Relaxed structures: Sr2AsF

Biaxial strain was applied to Sr2AsF in the (001) plane. Positive strain is tensile. Indices refer to the conventional cell of the ordered crystal (P4/mmm). The atoms and the rest of the lattice relaxed, so that the only stress is the imposed one.

Sr2AsF (P4/mmm), -1% biaxial strain in the (001) plane, relaxed in PBEsol (VASP):
{"group": "P4/mmm", "cell": {"a": 4.948, "c": 4.088}, "sites": [["As", "1d", 0.5, 0.5, 0.5], ["F", "1a", 0, 0, 0], ["Sr", "2f", 0, 0.5, 0]]}

Sr2AsF (P4/mmm), -2% biaxial strain in the (001) plane, relaxed in PBEsol (VASP):
{"group": "P4/mmm", "cell": {"a": 4.898, "c": 4.098}, "sites": [["As", "1d", 0.5, 0.5, 0.5], ["F", "1a", 0, 0, 0], ["Sr", "2f", 0, 0.5, 0]]}

Sr2AsF (P4/mmm), -3% biaxial strain in the (001) plane, relaxed in PBEsol (VASP):
{"group": "P4/mmm", "cell": {"a": 4.848, "c": 4.109}, "sites": [["As", "1d", 0.5, 0.5, 0.5], ["F", "1a", 0, 0, 0], ["Sr", "2f", 0, 0.5, 0]]}

Sr2AsF (P4/mmm), -3% biaxial strain in the (001) plane, other dimensions held, relaxed in PBEsol (VASP):
{"group": "P4/mmm", "cell": {"a": 4.848, "c": 4.079}, "sites": [["As", "1d", 0.5, 0.5, 0.5], ["F", "1a", 0, 0, 0], ["Sr", "2f", 0, 0.5, 0]]}
